Relaxed crystal structures

EuAsO4 (I41/amd), relaxed in PBE:
{"group": "I4_1/amd", "origin": 2, "cell": {"a": 7.293, "c": 6.462}, "sites": [["Eu", "4a", 0, 0.75, 0.125], ["As", "4b", 0, 0.25, 0.375], ["O", "16h", 0, 0.0709, 0.2037]]}

EuTiO3 (I4/mcm), relaxed in PBE:
{"group": "I4/mcm", "cell": {"a": 5.507, "c": 7.923}, "sites": [["Eu", "4b", 0, 0.5, 0.25], ["Ti", "4c", 0, 0, 0], ["O", "4a", 0, 0, 0.25], ["O", "8h", 0.2036, 0.7036, 0]]}

EuVO3 (Pnma), relaxed in PBE:
{"group": "Pnma", "cell": {"a": 5.431, "b": 7.76, "c": 5.442}, "sites": [["Eu", "4c", 0.0212, 0.25, 0.9967], ["V", "4b", 0, 0, 0.5], ["O", "4c", 0.494, 0.25, 0.0529], ["O", "8d", 0.2739, 0.0267, 0.7261]]}

EuBe3O4 (P-62c), relaxed in PBE:
{"group": "P-62c", "cell": {"a": 4.608, "c": 8.975}, "sites": [["Eu", "2d", "2/3", "1/3", 0.25], ["Be", "2a", 0, 0, 0], ["Be", "4f", "1/3", "2/3", 0.0711], ["O", "2c", "1/3", "2/3", 0.25], ["O", "6g", 0.3356, 0, 0]]}

Eu2Nb5O9 (P4/mmm), relaxed in PBE:
{"group": "P4/mmm", "cell": {"a": 4.168, "c": 12.084}, "sites": [["Eu", "2g", 0, 0, 0.3301], ["Nb", "2f", 0, 0.5, 0], ["Nb", "2h", 0.5, 0.5, 0.1654], ["Nb", "1d", 0.5, 0.5, 0.5], ["O", "1a", 0, 0, 0], ["O", "4i", 0, 0.5, 0.1779], ["O", "2h", 0.5, 0.5, 0.3382], ["O", "2e", 0, 0.5, 0.5]]}

Ti2AsO (P63/mmc), relaxed in PBE:
{"group": "P6_3/mmc", "cell": {"a": 3.254, "c": 11.484}, "sites": [["Ti", "4f", "1/3", "2/3", 0.0923], ["As", "2d", "1/3", "2/3", 0.75], ["O", "2a", 0, 0, 0]]}

AlAsO4 (P2/c), relaxed in PBE:
{"group": "P2/c", "cell": {"a": 4.339, "b": 5.318, "c": 4.757, "beta": 92.18}, "sites": [["Al", "2f", 0.5, 0.652, 0.25], ["As", "2e", 0, 0.1612, 0.25], ["O", "4g", 0.2274, 0.8887, 0.4289], ["O", "4g", 0.2644, 0.3811, 0.4131]]}

SmAlO3 (Pnma), no spin, relaxed in PBE:
{"group": "Pnma", "cell": {"a": 5.361, "b": 7.542, "c": 5.319}, "sites": [["Sm", "4c", 0.0359, 0.25, 0.9912], ["Al", "4b", 0, 0, 0.5], ["O", "4c", 0.4865, 0.25, 0.0719], ["O", "8d", 0.2815, 0.0386, 0.7194]]}
